Relaxed surfaces of AgMg2AlS4 (I-42m)

Miller indices refer to the conventional cell with roughly a = 5.7 Å, c = 11.0 Å. A slab's termination, or an adsorbate's site, needn't be the most stable one. Unless it was free, the lattice is the bulk crystal's, which may come from another functional.

A (101) slab (4 Ag, 4 Al, 8 Mg and 16 S atoms), relaxed in r2SCAN:
32
Lattice="5.7182 0 0 0 12.1751 0 0 0 24.4966" pbc="T T F"
S 4.482 4.356 7.835
S 1.724 10.193 7.794
Ag 5.71 11.74 8.11
Mg 3.056 2.858 8.828
Mg 0.297 8.535 8.835
S 1.382 6.476 9.156
S 3.941 0.591 9.272
Al 5.64 4.829 9.613
Al 2.766 10.845 9.672
S 4.113 9.097 10.217
S 1.171 2.993 10.274
Mg 5.65 1.053 11.041
Mg 2.862 7.064 10.972
S 4.437 5.3 11.51
S 1.46 11.352 11.456
Ag 2.776 3.492 12.204
Ag 5.636 9.399 12.293
S 4.319 1.539 13.041
S 1.578 7.591 12.986
Mg 0.003 5.827 13.525
Mg 2.791 11.838 13.456
S 4.03 9.898 14.222
S 1.254 3.795 14.28
Al 5.625 2.046 14.824
Al 2.781 8.062 14.883
S 1.082 0.125 15.225
S 4.241 6.415 15.34
Mg 3.156 4.356 15.662
Mg 0.197 10.033 15.669
Ag 2.851 1.152 16.386
S 4.583 2.698 16.702
S 1.623 8.535 16.662

A (101) slab with CO added as an adsorbate (8 Ag, 8 Al, 1 C, 16 Mg, 1 O and 32 S atoms), relaxed in r2SCAN with the first 34 atoms held:
66
Lattice="11.4365 0 0 0 12.1751 0 0 0 24.4966" pbc="T T F"
S 1.724 10.193 6.544
S 7.442 10.193 6.544
S 4.482 4.356 6.585
S 10.201 4.356 6.585
Ag 5.71 11.74 6.86
Ag 11.428 11.74 6.86
Mg 3.056 2.858 7.578
Mg 8.775 2.858 7.578
Mg 0.297 8.535 7.585
Mg 6.016 8.535 7.585
S 1.382 6.476 7.906
S 7.1 6.476 7.906
S 3.941 0.591 8.022
S 9.659 0.591 8.022
Al 5.64 4.829 8.363
Al 11.358 4.829 8.363
Al 2.766 10.845 8.422
Al 8.484 10.845 8.422
S 1.171 2.993 9.024
S 6.89 2.993 9.024
S 4.113 9.097 8.967
S 9.831 9.097 8.967
Mg 2.862 7.064 9.722
Mg 8.58 7.064 9.722
Mg 5.65 1.053 9.791
Mg 11.368 1.053 9.791
S 1.46 11.352 10.206
S 7.178 11.352 10.206
S 4.437 5.3 10.26
S 10.155 5.3 10.26
Ag 2.776 3.492 10.954
Ag 8.495 3.492 10.954
Ag 5.636 9.399 11.043
Ag 11.354 9.399 11.043
S 1.577 7.586 11.742
S 7.298 7.595 11.738
S 4.319 1.54 11.793
S 10.035 1.542 11.789
Mg 2.78 11.848 12.213
Mg 8.51 11.846 12.204
Mg 5.732 5.816 12.269
Mg 11.431 5.816 12.278
S 1.255 3.796 13.029
S 6.99 3.795 13.029
S 4.027 9.904 12.97
S 9.75 9.909 12.978
Al 5.638 2.055 13.564
Al 11.316 2.074 13.583
Al 2.785 8.064 13.632
Al 8.52 8.061 13.624
S 1.07 0.15 13.981
S 6.802 0.125 13.977
S 4.252 6.416 14.09
S 9.968 6.42 14.088
Mg 3.163 4.355 14.392
Mg 0.212 10.046 14.41
Mg 5.925 10.025 14.4
Mg 8.754 4.451 14.606
Ag 2.851 1.164 15.136
Ag 8.564 1.177 15.128
S 4.592 2.705 15.448
S 1.635 8.547 15.414
S 7.336 8.506 15.403
S 10.282 2.731 15.462
C 7.43 5.1 16.428
O 6.807 5.347 17.326

A (102) slab (6 Ag, 6 Al, 12 Mg and 24 S atoms), relaxed in r2SCAN+rVV10:
48
Lattice="5.6951 0 0 0 15.6236 0 0 0 24.3577" pbc="T T F"
S 4.012 11.655 6.888
S 4.454 7.766 6.986
S 4.467 3.639 7.309
S 4.179 15.294 7.365
Mg 3.085 9.535 7.585
Mg 3.125 1.805 7.839
Ag 3.197 5.814 7.751
Al 3.174 13.403 7.815
Ag 5.431 11.447 8.991
Mg 5.587 7.529 9.052
Al 5.626 3.688 9.184
S 1.482 13.398 9.228
S 1.231 1.801 9.271
S 1.255 5.504 9.315
S 1.412 9.482 9.337
Mg 0.011 15.355 9.282
S 4.369 3.621 11.085
S 4.09 7.583 11.064
Mg 2.801 5.498 11.202
Al 2.747 9.381 11.154
S 4.046 11.246 11.175
Ag 2.815 1.604 11.307
Mg 2.761 13.31 11.34
S 4.354 15.151 11.314
S 1.506 9.377 13.044
Mg 5.608 11.217 13.017
Ag 5.662 7.3 13.051
Mg 5.649 3.405 13.156
S 1.199 13.281 13.182
Al 5.595 15.146 13.204
S 1.243 1.321 13.294
S 1.521 5.283 13.272
S 4.102 3.4 15.042
S 4.259 15.046 15.02
S 4.079 7.103 15.087
Mg 2.858 9.172 15.075
S 4.329 11.13 15.13
Al 2.779 5.215 15.174
Mg 2.74 1.375 15.306
Ag 2.583 13.08 15.367
Mg 0.277 7.098 16.518
Al 0.327 11.125 16.543
Ag 0.35 3.09 16.607
Mg 0.238 14.992 16.773
S 1.62 5.265 17.049
S 1.332 9.233 16.992
S 1.607 1.138 17.371
S 1.165 12.873 17.469

A (101) slab (6 Ag, 6 Al, 12 Mg and 24 S atoms), relaxed in r2SCAN+rVV10 with the first 22 atoms held:
48
Lattice="6.6938 0 0 -1.8485 10.3081 0 0 0 29.4801" pbc="T T F"
S 1.051 4.08 11.472
S 3.473 9.234 11.472
Ag 4.271 1.139 12.227
Ag 0 6.293 12.227
S 1.897 0.536 12.982
S 4.319 5.69 12.982
Mg 0.924 2.712 13.483
Mg 3.347 7.866 13.483
S 5.322 2.364 14.218
S 1.051 7.518 14.218
Al 4.271 4.285 14.74
Al 0 9.439 14.74
S 2.122 3.868 15.262
S 4.544 9.022 15.262
Mg 5.195 0.704 15.997
Mg 0.924 5.858 15.997
S 2.899 0.064 16.498
S 5.322 5.219 16.498
Ag 1.848 2.278 17.253
Ag 4.271 7.432 17.253
S 6.168 1.674 18.009
S 1.897 6.828 18.009
S 0.173 4.436 7.821
S 2.324 9.485 7.767
Ag 6.311 0.068 8.072
Mg 3.545 1.237 8.79
Mg -0.833 6.288 8.808
S 3.486 6.318 9.105
S 1.214 1.259 9.298
Al 0.08 3.244 9.611
Al 2.492 8.225 9.655
S 0.312 7.88 10.221
S 4.631 2.75 10.259
Mg 3.323 4.742 10.931
Mg -0.912 9.816 11.022
Mg 5.246 3.842 18.537
Mg 0.858 8.986 18.477
S 2.902 3.56 19.211
S -1.443 8.707 19.266
Al 1.788 5.442 19.817
Al 6.097 0.387 19.878
S 3.844 0.045 20.192
S -0.305 4.925 20.376
Mg 4.91 6.753 20.613
Mg 2.272 1.82 20.727
Ag 2.201 8.34 21.37
S 0.264 1.197 21.689
S 2.864 6.122 21.684

A (110) slab (3 Ag, 3 Al, 6 Mg and 12 S atoms), relaxed in r2SCAN+rVV10 with the first 8 atoms held:
24
Lattice="6.6938 0 0 -1.8485 6.4335 0 0 0 24.6545" pbc="T T F"
Ag 0 0 11.227
S 2.374 0.966 11.227
Al 2.423 3.217 11.227
S 4.572 3.885 11.227
S 1.372 4.008 13.054
Mg 3.347 0 13.241
Mg -0.924 3.217 13.241
S 5.643 0.791 13.427
S 2.21 0.638 7.084
S 4.843 4.134 7.084
Al -1.536 6.198 7.642
Ag 2.717 2.995 7.652
S 5.627 0.803 9.015
Mg 3.322 0.025 9.151
Mg 5.739 3.233 9.151
S 1.32 4.047 9.455
S 2.146 0.742 15.232
S 4.725 4.166 15.232
Al -1.836 6.424 15.274
Ag 2.191 3.391 15.429
Mg -0.585 3.101 16.91
Mg 1.703 6.14 16.91
S 5.724 0.73 17.152
S 1.407 3.981 17.732

A (112) slab (4 Ag, 4 Al, 8 Mg and 16 S atoms), relaxed in r2SCAN+rVV10 with the first 12 atoms held:
32
Lattice="6.6938 0 0 0 8.054 0 0 0 27.0918" pbc="T T F"
Ag 1.848 0 12.667
Mg 5.195 2.014 12.667
Al 1.848 4.027 12.667
Mg 5.195 6.041 12.667
S 6.393 4.027 13.335
S 2.899 2.2 13.458
S 2.899 5.854 13.458
S 6.168 0 13.634
Al 6.12 0 15.884
Mg 2.773 2.014 15.884
Ag 6.12 4.027 15.884
Mg 2.773 6.041 15.884
S 6.535 0 7.85
Al 4.93 0 9.435
Mg 1.038 1.696 9.363
Mg 1.038 6.358 9.363
S 2.688 0 9.978
Ag 4.196 4.027 10.095
S 5.534 1.968 10.342
S 1.783 4.027 10.299
S 5.534 6.086 10.342
S 3.965 0 16.493
S 0.487 1.804 16.714
S 0.487 6.25 16.714
S 3.731 4.027 16.849
Ag 4.222 0 19.05
Mg 0.01 2.375 19.014
Mg 0.01 5.679 19.014
Al 3.602 4.027 19.147
S 1.467 4.027 19.884
S 4.589 2.208 20.015
S 4.589 5.846 20.015

A (101) slab (6 Ag, 6 Al, 12 Mg and 24 S atoms), relaxed in r2SCAN+rVV10:
48
Lattice="5.6951 0 0 0 12.1159 0 0 0 29.4801" pbc="T T F"
S 4.482 4.346 7.786
S 1.746 10.147 7.773
Ag 0.026 11.697 8.108
Mg 3.058 2.856 8.795
Mg 0.301 8.499 8.797
S 1.398 6.448 9.108
S 3.942 0.599 9.25
Al 5.633 4.804 9.57
Al 2.774 10.799 9.658
S 1.184 2.983 10.249
S 4.115 9.053 10.209
Mg 2.853 7.029 10.928
Mg 5.65 1.046 11.014
S 1.486 11.302 11.448
S 4.413 5.267 11.457
Ag 2.796 3.426 12.189
Ag 5.634 9.395 12.257
S 1.547 7.545 12.946
S 4.34 1.511 13.004
Mg 5.685 5.733 13.464
Mg 2.797 11.796 13.466
S 1.279 3.805 14.231
S 4.093 9.877 14.226
Al 2.812 8.088 14.725
Al 5.659 2.055 14.755
S 4.126 6.338 15.249
S 1.245 0.266 15.254
Mg 2.838 4.41 16.016
Mg 5.644 10.463 16.015
S 4.394 2.598 16.534
S 1.493 8.632 16.476
Ag 2.786 0.748 17.223
Ag 5.643 6.717 17.291
S 1.566 4.876 18.023
S 4.333 10.957 18.032
Mg 2.802 9.097 18.466
Mg 0.006 3.114 18.552
S 4.032 7.16 19.231
S 1.268 1.09 19.271
Al 5.621 11.46 19.822
Al 2.786 5.339 19.91
S 1.095 9.544 20.23
S 4.245 3.695 20.372
Mg 3.148 1.644 20.684
Mg 0.21 7.287 20.685
Ag 2.873 10.562 21.372
S 1.634 5.797 21.694
S 4.594 12.112 21.708

A (321) slab (7 Ag, 7 Al, 14 Mg and 28 S atoms), relaxed in r2SCAN+rVV10 with the first 23 atoms held:
56
Lattice="6.6938 0 0 1.2743 16.5803 0 0 0 26.51" pbc="T T F"
S 5.069 8.15 11.124
Al 1.274 15.602 11.106
Mg 2.773 8.872 11.497
S 6.646 1.205 11.653
Ag 4.271 2.142 11.888
S 2.646 11.18 12.268
Mg 7.044 11.993 12.278
S 3.998 4.615 12.507
Al 1.848 5.263 12.669
S 6.918 14.391 12.686
Mg 4.621 15.113 13.06
S 1.8 7.446 13.216
Ag 6.12 8.383 13.45
S 3.221 0.84 13.83
Mg 0.924 1.653 13.841
S 5.846 10.856 14.069
S 0.798 4.052 14.249
Al 3.697 11.504 14.232
Mg 5.195 4.774 14.622
S 3.649 13.687 14.778
Ag 1.274 14.624 15.013
S 5.069 7.081 15.393
Mg 2.773 7.894 15.404
S 6.566 2.79 7.667
Ag 6.308 0.506 8.116
Al 4.622 3.378 8.461
S 4.239 5.481 8.451
S 7.033 15.051 9.117
Ag 2.091 6.388 9.3
S 1.685 8.798 9.311
S 3.234 1.912 9.394
Mg 5.004 16.143 9.635
Mg 0.944 2.647 9.905
S 6.245 11.627 9.975
Al 6.473 9.483 10.071
S 0.737 4.887 10.744
Mg 5.165 5.786 10.692
Ag 4.107 12.477 10.757
S 3.438 14.924 10.916
S 6.41 0.543 15.606
Al 4.27 1.216 15.843
S 2.612 10.289 15.829
S 4.104 3.411 16.313
Mg 6.969 11.106 16.309
Mg 5.047 14.342 16.659
Ag 1.644 4.293 16.767
S 7.096 13.368 17.055
S 3.267 0.016 17.433
S 1.788 6.908 17.353
Al 6.311 7.503 17.374
Mg 1.116 1.125 17.5
S 5.759 9.585 17.894
Mg 5.448 4.124 18.222
Mg 3.732 8.217 18.248
S 0.759 3.048 18.752
S 5.168 6.377 18.953

A (211) slab (5 Ag, 5 Al, 10 Mg and 20 S atoms), relaxed in r2SCAN+rVV10 with the first 14 atoms held:
40
Lattice="6.6938 0 0 -0.5742 10.4568 0 0 0 26.4259" pbc="T T F"
Ag 1.848 5.937 11.174
S 3.221 1.535 11.316
Mg 0.924 2.193 11.793
S 1.575 8.29 12.155
Al 6.12 8.906 12.412
S 0.798 4.36 12.9
Mg 5.195 5.162 13.032
S 6.646 0.526 13.279
Ag 4.271 1.418 13.651
S 5.069 7.472 13.793
Mg 2.773 8.131 14.271
S 3.998 3.77 14.633
Al 1.848 4.386 14.89
S 2.646 10.297 15.377
S 3.942 6.8 7.126
S 3.365 2.883 7.848
Al 2.133 7.503 7.955
S 1.782 9.627 8.224
Mg 1.293 3.732 8.399
S 0.701 6.03 8.848
Mg 5.057 6.644 9.19
Ag -0.32 10.409 9.19
S 6.438 2.352 9.692
Al 4.23 2.961 9.815
Mg 2.718 9.743 10.429
S 4.972 8.777 10.506
S 4.209 5.013 10.849
Mg 0.842 0.469 15.505
Ag 6.102 6.499 15.703
S 2.06 6.453 15.958
S 0.69 2.898 16.166
Mg 5.156 3.617 16.888
S 5.697 9.398 17.047
Mg 3.969 7.285 17.51
Al 3.621 10.326 17.451
Ag 2.362 2.471 17.751
Mg 0.638 7.736 17.877
S 5.716 5.774 18.065
S 4.496 1.841 18.467
S 2.614 8.778 18.791

A (314) slab (7 Ag, 7 Al, 14 Mg and 28 S atoms), relaxed in r2SCAN+rVV10 with the first 20 atoms held:
56
Lattice="6.6938 0 0 -1.8485 17.3453 0 0 0 24.8556" pbc="T T F"
S 5.322 0.21 10.853
Ag 4.271 2.547 10.934
Al 0 11.219 10.934
S 1.051 9.23 10.991
S 4.544 10.972 11.554
Mg 0.924 4.417 11.681
Mg 3.347 13.089 11.681
S 1.897 2.188 11.832
S 1.051 12.622 12.346
Al 4.271 6.286 12.428
Ag 0 14.959 12.428
S 5.322 4.297 12.485
S 2.122 6.039 13.048
Mg 0.924 8.156 13.175
Mg 3.347 16.829 13.175
S 4.319 14.601 13.325
S 5.322 7.689 13.84
Al 1.848 1.354 13.921
Ag 4.271 10.026 13.921
S 1.051 16.709 13.979
S 2.518 17.018 7.322
S 2.691 8.31 7.749
Mg 3.333 1.671 7.836
Ag 1.12 10.067 7.899
S 0.893 1.678 7.964
S 4.399 3.811 8.363
Al -0.125 3.505 8.508
Mg 3.225 6.127 8.701
S -0.004 11.947 8.821
Mg -0.927 14.116 9.067
Ag 0.267 7.609 9.217
S 1.024 5.16 9.339
Al 2.494 16.141 9.312
S 3.427 14.101 9.461
Mg 3.351 9.256 10.014
S 0.32 15.903 10.065
Mg 0.907 0.615 10.214
S 4.579 7.164 10.397
S 6.321 1.25 14.383
S 1.873 9.756 14.707
Mg 0.853 11.97 14.662
Mg 5.03 3.362 14.824
Ag 1.421 4.703 15.13
S 2.828 2.624 15.414
S 5.262 11.765 15.506
Al 4.165 13.785 15.463
Mg 0.624 15.289 15.864
Ag 4.675 17.03 16.114
Mg 5.378 6.808 16.221
S 2.073 13.422 16.165
S 6.107 4.637 16.501
Al 1.763 8.658 16.591
Mg 4.952 9.844 16.885
S -1.434 14.961 17.043
S 3.551 7.974 17.504
S -0.016 8.456 17.719
